Relaxed surfaces of Ti2CoNi (P4/mmm)

Miller indices refer to the conventional cell with roughly a = 3.0 Å, c = 6.0 Å. A slab's termination, or an adsorbate's site, needn't be the most stable one. Unless it was free, the lattice is the bulk crystal's, which may come from another functional.

A (110) slab (10 Co, 10 Ni and 20 Ti atoms), relaxed in RPBE:
40
Lattice="4.2586 0 0 0 12.216 0 0 0 23.2171" pbc="T T F"
Ti 0 1.468 7.299
Ti 0 4.64 7.299
Ti 0 7.576 7.299
Ti 0 10.748 7.299
Co 2.129 0 7.619
Ni 2.129 3.054 7.555
Co 2.129 6.108 7.619
Ni 2.129 9.162 7.555
Ni 0 3.054 9.294
Ni 0 9.162 9.294
Co 0 0 9.469
Ti 2.129 1.509 9.482
Ti 2.129 4.599 9.482
Co 0 6.108 9.469
Ti 2.129 7.617 9.482
Ti 2.129 10.707 9.482
Co 2.129 0 11.609
Ti 0 1.521 11.609
Ni 2.129 3.054 11.609
Ti 0 4.587 11.609
Co 2.129 6.108 11.609
Ti 0 7.629 11.609
Ni 2.129 9.162 11.609
Ti 0 10.695 11.609
Co 0 0 13.748
Ti 2.129 1.509 13.735
Ti 2.129 4.599 13.735
Co 0 6.108 13.748
Ti 2.129 7.617 13.735
Ti 2.129 10.707 13.735
Ni 0 3.054 13.924
Ni 0 9.162 13.924
Co 2.129 0 15.598
Co 2.129 6.108 15.598
Ni 2.129 3.054 15.662
Ni 2.129 9.162 15.662
Ti 0 1.468 15.918
Ti 0 4.64 15.918
Ti 0 7.576 15.918
Ti 0 10.748 15.918

A (110) slab with O added as an adsorbate (20 Co, 20 Ni, 1 O and 40 Ti atoms, net moment 0.2 μB), relaxed in RPBE with the first 48 atoms held:
81
Lattice="8.5171 0 0 0 12.216 0 0 0 23.2171" pbc="T T F"
Ti 0 1.468 6.049
Ti 4.259 1.468 6.049
Ti 0 4.64 6.049
Ti 4.259 4.64 6.049
Ti 0 7.576 6.049
Ti 4.259 7.576 6.049
Ti 0 10.748 6.049
Ti 4.259 10.748 6.049
Ni 2.129 3.054 6.305
Ni 6.388 3.054 6.305
Ni 2.129 9.162 6.305
Ni 6.388 9.162 6.305
Co 2.129 0 6.369
Co 6.388 0 6.369
Co 2.129 6.108 6.369
Co 6.388 6.108 6.369
Ni 0 3.054 8.044
Ni 4.259 3.054 8.044
Ni 0 9.162 8.044
Ni 4.259 9.162 8.044
Co 0 0 8.219
Co 4.259 0 8.219
Ti 2.129 1.509 8.232
Ti 6.388 1.509 8.232
Ti 2.129 4.599 8.232
Ti 6.388 4.599 8.232
Co 0 6.108 8.219
Co 4.259 6.108 8.219
Ti 2.129 7.617 8.232
Ti 6.388 7.617 8.232
Ti 2.129 10.707 8.232
Ti 6.388 10.707 8.232
Co 2.129 0 10.359
Co 6.388 0 10.359
Ti 0 1.521 10.359
Ti 4.259 1.521 10.359
Ni 2.129 3.054 10.359
Ni 6.388 3.054 10.359
Ti 0 4.587 10.359
Ti 4.259 4.587 10.359
Co 2.129 6.108 10.359
Co 6.388 6.108 10.359
Ti 0 7.629 10.359
Ti 4.259 7.629 10.359
Ni 2.129 9.162 10.359
Ni 6.388 9.162 10.359
Ti 0 10.695 10.359
Ti 4.259 10.695 10.359
Co 0 0 12.506
Co 4.263 0 12.495
Ti 2.128 1.504 12.48
Ti 6.392 1.507 12.483
Ti 2.119 4.602 12.503
Ti 6.393 4.594 12.48
Co 4.214 6.108 12.493
Co 8.5 6.108 12.468
Ti 2.119 7.614 12.503
Ti 6.393 7.622 12.48
Ti 2.128 10.712 12.48
Ti 6.392 10.709 12.483
Ni 0.008 3.045 12.631
Ni 0.008 9.171 12.631
Ni 4.259 3.036 12.656
Ni 4.259 9.18 12.656
Co 6.296 6.108 14.285
Co 2.136 0 14.357
Co 6.386 0 14.351
Ni 2.119 3.012 14.386
Ni 6.412 3.048 14.407
Co 2.329 6.108 14.433
Ni 2.119 9.204 14.386
Ni 6.412 9.168 14.407
Ti 4.293 4.622 14.65
Ti 4.293 7.594 14.65
Ti 4.265 1.454 14.666
Ti 8.51 1.468 14.663
Ti 0.005 4.657 14.734
Ti 0.005 7.559 14.734
Ti 8.51 10.748 14.663
Ti 4.265 10.762 14.666
O 0.803 6.108 15.679

A (110) slab with O added as an adsorbate (20 Co, 20 Ni, 1 O and 40 Ti atoms), relaxed in RPBE with the first 48 atoms held:
81
Lattice="8.5171 0 0 0 12.216 0 0 0 23.2171" pbc="T T F"
Ti 0 1.468 6.049
Ti 4.259 1.468 6.049
Ti 0 4.64 6.049
Ti 4.259 4.64 6.049
Ti 0 7.576 6.049
Ti 4.259 7.576 6.049
Ti 0 10.748 6.049
Ti 4.259 10.748 6.049
Ni 2.129 3.054 6.305
Ni 6.388 3.054 6.305
Ni 2.129 9.162 6.305
Ni 6.388 9.162 6.305
Co 2.129 0 6.369
Co 6.388 0 6.369
Co 2.129 6.108 6.369
Co 6.388 6.108 6.369
Ni 0 3.054 8.044
Ni 4.259 3.054 8.044
Ni 0 9.162 8.044
Ni 4.259 9.162 8.044
Co 0 0 8.219
Co 4.259 0 8.219
Ti 2.129 1.509 8.232
Ti 6.388 1.509 8.232
Ti 2.129 4.599 8.232
Ti 6.388 4.599 8.232
Co 0 6.108 8.219
Co 4.259 6.108 8.219
Ti 2.129 7.617 8.232
Ti 6.388 7.617 8.232
Ti 2.129 10.707 8.232
Ti 6.388 10.707 8.232
Co 2.129 0 10.359
Co 6.388 0 10.359
Ti 0 1.521 10.359
Ti 4.259 1.521 10.359
Ni 2.129 3.054 10.359
Ni 6.388 3.054 10.359
Ti 0 4.587 10.359
Ti 4.259 4.587 10.359
Co 2.129 6.108 10.359
Co 6.388 6.108 10.359
Ti 0 7.629 10.359
Ti 4.259 7.629 10.359
Ni 2.129 9.162 10.359
Ni 6.388 9.162 10.359
Ti 0 10.695 10.359
Ti 4.259 10.695 10.359
Ti 2.106 1.498 12.493
Ti 6.386 1.499 12.484
Ti 2.106 4.61 12.493
Ti 6.386 4.609 12.484
Co 4.255 6.122 12.499
Co 8.512 6.134 12.472
Ti 2.122 7.62 12.486
Ti 6.39 7.615 12.487
Ti 2.122 10.704 12.486
Ti 6.39 10.709 12.487
Co 4.255 12.202 12.499
Co 8.512 12.19 12.472
Ni 8.484 3.054 12.603
Ni 4.178 3.054 12.693
Ni 4.261 9.162 12.653
Ni 8.511 9.162 12.678
Ni 6.29 3.054 14.349
Co 2.122 6.139 14.33
Co 2.122 12.185 14.33
Co 6.381 6.112 14.35
Ni 2.12 9.162 14.418
Ni 6.389 9.162 14.415
Co 6.381 12.212 14.35
Ni 2.244 3.054 14.481
Ti 4.273 1.431 14.645
Ti 4.273 4.677 14.645
Ti 4.262 7.597 14.674
Ti 8.503 7.558 14.664
Ti 4.262 10.727 14.674
Ti 8.503 10.766 14.664
Ti 0.019 1.547 14.764
Ti 0.019 4.561 14.764
O 0.634 3.055 15.743

A (110) slab (20 Co, 20 Ni and 40 Ti atoms), relaxed in RPBE with the first 48 atoms held:
80
Lattice="8.5171 0 0 0 12.216 0 0 0 23.2171" pbc="T T F"
Ti 0 1.468 6.049
Ti 4.259 1.468 6.049
Ti 0 4.64 6.049
Ti 4.259 4.64 6.049
Ti 0 7.576 6.049
Ti 4.259 7.576 6.049
Ti 0 10.748 6.049
Ti 4.259 10.748 6.049
Ni 2.129 3.054 6.305
Ni 6.388 3.054 6.305
Ni 2.129 9.162 6.305
Ni 6.388 9.162 6.305
Co 2.129 0 6.369
Co 6.388 0 6.369
Co 2.129 6.108 6.369
Co 6.388 6.108 6.369
Ni 0 3.054 8.044
Ni 4.259 3.054 8.044
Ni 0 9.162 8.044
Ni 4.259 9.162 8.044
Co 0 0 8.219
Co 4.259 0 8.219
Ti 2.129 1.509 8.232
Ti 6.388 1.509 8.232
Ti 2.129 4.599 8.232
Ti 6.388 4.599 8.232
Co 0 6.108 8.219
Co 4.259 6.108 8.219
Ti 2.129 7.617 8.232
Ti 6.388 7.617 8.232
Ti 2.129 10.707 8.232
Ti 6.388 10.707 8.232
Co 2.129 0 10.359
Co 6.388 0 10.359
Ti 0 1.521 10.359
Ti 4.259 1.521 10.359
Ni 2.129 3.054 10.359
Ni 6.388 3.054 10.359
Ti 0 4.587 10.359
Ti 4.259 4.587 10.359
Co 2.129 6.108 10.359
Co 6.388 6.108 10.359
Ti 0 7.629 10.359
Ti 4.259 7.629 10.359
Ni 2.129 9.162 10.359
Ni 6.388 9.162 10.359
Ti 0 10.695 10.359
Ti 4.259 10.695 10.359
Co -0.001 0 12.505
Co 4.259 0 12.501
Ti 2.129 1.506 12.486
Ti 6.388 1.507 12.484
Ti 2.133 4.599 12.483
Ti 6.387 4.6 12.484
Co 0.001 6.108 12.504
Co 4.259 6.108 12.496
Ti 2.133 7.617 12.483
Ti 6.387 7.616 12.484
Ti 2.129 10.71 12.486
Ti 6.388 10.709 12.484
Ni 4.259 3.05 12.666
Ni 0 3.052 12.66
Ni 0 9.164 12.66
Ni 4.259 9.166 12.666
Co 2.133 6.108 14.349
Co 2.13 0 14.352
Co 6.385 0 14.353
Ni 2.128 3.053 14.409
Ni 6.387 3.055 14.407
Co 6.389 6.108 14.351
Ni 2.128 9.163 14.409
Ni 6.387 9.161 14.407
Ti 4.26 1.465 14.666
Ti 8.514 1.468 14.667
Ti 0 4.639 14.663
Ti 4.257 4.641 14.661
Ti 0 7.577 14.663
Ti 4.257 7.575 14.661
Ti 8.514 10.748 14.667
Ti 4.26 10.751 14.666
